Relaxed structures from a DFT study of GaEt3 adsorbed on fluorinated bixbyite In2O3(111), with 10.1 F per nm²

They can include metastable forms and reference structures, such as a clean host or a free molecule. Learned potentials proposed many of the starting structures, and made any amorphous part.

A slab (C6F18GaH15In48O63), relaxed in r2SCAN+rVV10 with the first 40 atoms held:
151
Lattice="14.3236 0 0 -7.1618 12.4046 0 0 0 30" pbc="T T F"
O -0.072 6.263 5
O 1.769 9.211 5
O -1.705 9.331 5
O 3.417 6.011 5.369
O -3.668 6.436 5.37
O 0.243 12.359 5.369
O 10.505 0.03 5.508
O 8.788 2.981 5.468
O 1.933 3.287 5.507
O 5.347 3.3 5.468
O 7.343 6.12 5.468
O 9.039 9.083 5.508
In -0.003 8.268 5.784
In 6.966 1.944 5.857
In 9.152 5.06 5.857
In 5.36 5.396 5.857
In -1.804 5.543 5.966
In 3.259 8.071 5.965
In -1.462 11.191 5.966
In 10.611 2.016 6.104
In 3.6 2.203 6.105
In 1.517 5.307 6.093
In 7.268 8.181 6.105
In -3.327 8.433 6.094
In 1.802 11.065 6.093
In 0.326 2.225 6.333
In -5.4 11.005 6.333
In 5.066 11.575 6.333
O 1.904 0.682 6.372
O 12.775 1.308 6.37
O 6.798 10.41 6.373
O 5.116 0.781 6.595
O 11.085 4.04 6.595
O 5.277 7.579 6.595
O -0.346 4.232 6.854
O 3.665 9.989 6.854
O -3.326 10.585 6.854
O 1.596 7.308 7.069
O -1.633 7.364 7.07
O 0.03 10.133 7.069
O 7.248 2.189 7.928
O 5.415 5.041 7.935
O 8.795 5.146 7.929
O 10.556 1.818 8.226
O 3.436 2.365 8.228
O 7.459 8.175 8.243
O 1.897 4.921 8.382
O -3.93 8.279 8.381
O 1.983 11.614 8.363
O 0.315 2.001 8.524
O -5.597 11.146 8.507
O 5.313 11.672 8.481
In 5.358 1.275 8.729
In 12.588 1.347 8.786
In 10.516 4.029 8.751
In 5.59 7.091 8.772
In 6.872 10.198 8.826
In 2.059 0.841 8.874
In 7.144 4.067 8.923
In 0.004 4.189 8.99
In -3.571 10.286 8.976
In 3.567 10.321 8.974
In 8.743 1.153 9.108
In 3.763 4.291 9.125
In 8.915 6.936 9.136
In 1.752 7 9.117
In -2.076 7.384 9.118
In 0.261 10.49 9.135
O -3.215 12.316 9.525
O -1.943 3.402 9.573
O -0.296 6.335 9.612
O 5.198 9.041 9.552
O -1.569 9.468 9.582
O 6.853 0.117 9.693
O 3.796 6.485 9.748
O 1.825 9.06 9.746
O 10.769 5.909 9.8
O 5.469 3.082 9.909
O 7.047 5.885 9.946
O 8.911 3.258 9.966
O 12.789 0.935 10.911
O 1.851 0.857 11.021
O 7.197 10.452 10.978
O 3.741 10.786 11.055
O 9.104 0.833 11.181
O 0.159 4.074 11.165
O 3.279 4.175 11.216
O 8.762 7.484 11.225
O -3.808 10.128 11.157
F 1.68 6.502 11.337
O -2.062 7.464 11.55
O 0.194 10.593 11.561
In -1.576 2.954 11.691
F 5.832 7.362 11.702
In -1.644 9.475 11.742
In -3.598 12.214 11.708
In 0.135 0.03 11.844
In -0.385 6.183 11.799
In 5.35 9.489 11.754
In 7.159 0.24 11.875
In 3.761 6.389 11.907
In 10.507 6.425 11.949
In 2.024 9.591 11.921
In 4.907 3.051 11.959
F 7.039 3.54 12.035
In 7.378 5.879 12.004
In 10.941 0.185 12.091
O 5.225 1.027 12.117
In 9.147 2.901 12.059
In 8.779 9.374 12.141
F -2.191 4.95 12.397
O 3.616 8.404 12.473
In 1.69 3.771 12.57
O 9.196 4.955 12.555
F 0.24 8.2 12.556
O 11.052 2.221 12.655
F 5.349 5.113 12.662
F 0.116 2.061 12.951
F -5.418 11.419 13.025
F 5.59 11.645 12.998
F -2.197 10.975 13.052
F 6.967 9.176 13.223
F 3.161 2.509 13.315
F -4.206 8.152 13.344
F 2.444 11.3 13.256
F 7.949 1.567 13.361
F 0.278 5.132 13.508
F 2.847 5.361 13.519
F 7.269 6.502 14.012
H 6.391 3.429 14.364
H 8.565 4.348 15.026
H 9.948 6.49 15.058
H 4.993 2.758 15.215
C 5.886 3.38 15.332
H 4.729 5.209 15.26
H 6.04 8.961 15.509
H 10.952 5.148 15.585
C 10.064 5.744 15.848
Ga 6.951 6.106 15.842
C 5.526 4.764 15.867
C 8.892 4.845 15.937
H 6.566 2.842 15.995
H 8.338 8.162 16.167
C 6.286 8.78 16.556
C 7.452 7.796 16.692
H 10.276 6.253 16.788
H 8.693 4.312 16.863
H 5.144 4.696 16.889
H 6.543 9.747 16.998
H 5.386 8.423 17.061
H 7.723 7.633 17.738
